Relaxed structures: Cs2CaCd2O4

In Cs2CaCd2O4, one O atom in 12 (6-fold site) was replaced by N or F. All runs used one cell of 27 atoms, in which the atoms and the lattice relaxed.

Cs2CaCd2O4 (C2/m), relaxed in r2SCAN:
{"group": "C2/m", "cell": {"a": 13.696, "b": 3.761, "c": 9.518, "beta": 132.18}, "sites": [["Ca", "2a", 0, 0, 0], ["Cd", "4i", 0.1319, 0.5, 0.3626], ["Cs", "4i", 0.1668, 0, 0.7683], ["O", "4i", 0.0594, 0.5, 0.903], ["O", "4i", 0.2143, 0, 0.3307]]}

Cs2CaCd2O4 (C2/m), relaxed in r2SCAN+D3(BJ):
{"group": "C2/m", "cell": {"a": 13.608, "b": 3.738, "c": 9.455, "beta": 132.08}, "sites": [["Ca", "2a", 0, 0, 0], ["Cd", "4i", 0.1312, 0.5, 0.363], ["Cs", "4i", 0.1656, 0, 0.7671], ["O", "4i", 0.0604, 0.5, 0.9035], ["O", "4i", 0.2141, 0, 0.33]]}

N substituting for O (6-fold site) in Cs2CaCd2O4 (C2/m), 1 in 12, spin-polarized, relaxed in r2SCAN:
27
Lattice="-6.85 5.6908 0.1495 6.85 5.6908 -0.1495 -0.7015 -5.6908 -7.0337" pbc="T T T"
Ca -0.693 1.897 -7.032
N -2.146 -3.794 -6.31
O -2.092 0.036 -6.306
O -2.092 3.758 -6.306
Cs 2.424 -0.007 -5.467
Cs 2.424 3.801 -5.467
Cs -4.439 1.897 -5.345
O 0.222 -1.882 -4.733
O 0.198 1.897 -4.699
O 0.222 5.676 -4.733
Cd 5.713 1.897 -4.603
Cd -1.113 -0.001 -4.458
Cd -1.113 3.795 -4.458
Cd 0.438 5.694 -2.584
Cd 0.376 1.897 -2.533
Cd -6.412 3.79 -2.435
O -0.901 -0.026 -2.302
O -0.901 3.82 -2.302
O -0.857 7.588 -2.305
Cs -3.18 1.897 -1.665
Cs 3.735 3.788 -1.703
Cs -3.115 5.697 -1.554
O 1.308 1.897 -0.661
O 1.425 5.698 -0.738
O 1.425 9.478 -0.738
Ca 0.012 3.878 -0.001
Ca 0.012 11.298 -0.001

N substituting for O (6-fold site) in Cs2CaCd2O4 (C2/m), 1 in 12, spin-polarized, relaxed in PBEsol:
27
Lattice="-6.7635 5.6546 0.148 6.7635 5.6546 -0.148 -0.6929 -5.6546 -6.9722" pbc="T T T"
Ca -0.686 -1.8 -6.97
Ca -0.686 5.57 -6.97
N -2.113 -3.77 -6.27
O -2.085 0.038 -6.262
O -2.085 3.732 -6.262
Cs 2.395 -0.003 -5.423
Cs 2.395 3.772 -5.423
Cs -4.386 1.885 -5.289
O 0.238 -1.865 -4.699
O 0.209 1.885 -4.662
O 0.238 5.635 -4.699
Cd 5.621 1.885 -4.567
Cd -1.116 -0.001 -4.419
Cd -1.116 3.771 -4.419
Cd 0.45 5.657 -2.564
Cd 0.378 1.885 -2.51
Cd -6.314 3.767 -2.416
O -0.908 -0.028 -2.276
O -0.908 3.798 -2.276
O -0.86 7.539 -2.285
Cs 3.69 3.762 -1.69
Cs -3.127 1.885 -1.639
Cs -3.073 5.662 -1.542
O 1.422 5.663 -0.721
O 1.422 9.416 -0.721
O 1.295 1.885 -0.64
Ca 0.008 7.539 0

N substituting for O (6-fold site) in Cs2CaCd2O4 (C2/m), 1 in 12, spin-polarized, relaxed in r2SCAN+D3(BJ):
27
Lattice="-6.8045 5.6573 0.1408 6.8045 5.6573 -0.1408 -0.705 -5.6573 -6.9997" pbc="T T T"
Ca -0.695 1.886 -6.997
N -2.146 -3.772 -6.287
O -2.097 0.035 -6.279
O -2.097 3.737 -6.279
Cs 2.411 -0.007 -5.43
Cs 2.411 3.779 -5.43
Cs -4.404 1.886 -5.316
O 0.216 -1.871 -4.714
O 0.192 1.886 -4.682
O 0.216 5.643 -4.714
Cd 5.659 1.886 -4.571
Cd -1.125 -0.002 -4.433
Cd -1.125 3.774 -4.433
Cd 0.444 5.661 -2.573
Cd 0.384 1.886 -2.525
Cd -6.36 3.767 -2.433
O -0.899 -0.026 -2.286
O -0.899 3.797 -2.286
O -0.857 7.543 -2.29
Cs -3.166 1.886 -1.667
Cs 3.695 3.764 -1.699
Cs -3.109 5.665 -1.558
O 1.312 1.886 -0.656
O 1.425 5.666 -0.729
O 1.425 9.421 -0.729
Ca 0.012 3.854 -0.001
Ca 0.012 11.232 -0.001

F substituting for O (6-fold site) in Cs2CaCd2O4 (C2/m), 1 in 12, relaxed in r2SCAN:
27
Lattice="-6.8754 5.6243 0.1223 6.8754 5.6243 -0.1223 -0.7347 -5.6243 -7.1263" pbc="T T T"
Ca -0.729 1.875 -7.09
F -2.175 -3.75 -6.591
O -2.119 -0.031 -6.368
O -2.119 3.781 -6.368
Cs 2.378 -0.01 -5.549
Cs -4.455 1.875 -5.472
Cs 2.378 3.76 -5.549
O 0.143 -1.922 -4.809
O 0.153 1.875 -4.764
O 0.143 5.672 -4.809
Cd 5.751 1.875 -4.557
Cd -1.162 -0.024 -4.494
Cd -1.162 3.774 -4.494
Cd 0.408 1.875 -2.595
Cd 0.405 5.64 -2.595
Cd -6.47 3.734 -2.473
O -0.903 -0.014 -2.32
O -0.903 3.764 -2.32
O -0.849 7.499 -2.197
Cs -3.223 1.875 -1.712
Cs 3.745 3.74 -1.693
Cs -3.13 5.634 -1.571
O 1.341 1.875 -0.704
O 1.439 5.609 -0.739
O 1.439 9.389 -0.739
Ca 0.063 3.823 -0.036
Ca -6.813 5.551 0.086

F substituting for O (6-fold site) in Cs2CaCd2O4 (C2/m), 1 in 12, relaxed in PBEsol:
27
Lattice="-6.7962 5.5904 0.1271 6.7962 5.5904 -0.1271 -0.7202 -5.5904 -7.0673" pbc="T T T"
Ca -0.715 1.863 -7.035
F -2.18 -3.727 -6.494
O -2.106 -0.027 -6.329
O -2.106 3.754 -6.329
Cs 2.349 -0.009 -5.497
Cs 2.349 3.736 -5.497
Cs -4.39 1.863 -5.432
O 0.166 -1.898 -4.783
O 0.166 5.625 -4.783
O 0.17 1.863 -4.732
Cd -1.163 -0.018 -4.456
Cd 5.729 1.863 -4.542
Cd -1.163 3.745 -4.456
Cd 0.419 1.863 -2.574
Cd 0.416 5.602 -2.577
Cd -6.38 3.715 -2.45
O -0.909 -0.015 -2.292
O -0.909 3.742 -2.292
O -0.868 7.454 -2.191
Cs -3.183 1.863 -1.691
Cs 3.707 3.718 -1.683
Cs -3.089 5.599 -1.556
O 1.329 1.863 -0.682
O 1.436 5.581 -0.722
O 1.436 9.327 -0.722
Ca 0.063 3.809 -0.039
Ca -6.733 5.508 0.088

F substituting for O (6-fold site) in Cs2CaCd2O4 (C2/m), 1 in 12, relaxed in r2SCAN+D3(BJ):
27
Lattice="-6.8298 5.5888 0.1095 6.8298 5.5888 -0.1095 -0.7425 -5.5888 -7.0895" pbc="T T T"
Ca -0.735 1.863 -7.05
F -2.177 -3.726 -6.58
O -2.128 -0.033 -6.335
O -2.128 3.759 -6.335
Cs 2.362 -0.009 -5.513
Cs 2.362 3.735 -5.513
Cs -4.429 1.863 -5.438
O 0.132 -1.914 -4.786
O 0.132 5.64 -4.786
O 0.144 1.863 -4.743
Cd -1.175 -0.027 -4.465
Cd 5.669 1.863 -4.514
Cd -1.175 3.752 -4.465
Cd 0.42 1.863 -2.586
Cd 0.412 5.607 -2.586
Cd -6.418 3.708 -2.477
O -0.9 -0.013 -2.302
O -0.9 3.739 -2.302
O -0.847 7.452 -2.178
Cs -3.208 1.863 -1.723
Cs 3.708 3.715 -1.682
Cs -3.122 5.599 -1.573
O 1.349 1.863 -0.7
O 1.438 5.576 -0.732
O 1.438 9.327 -0.732
Ca 0.061 3.794 -0.034
Ca -6.768 5.52 0.076
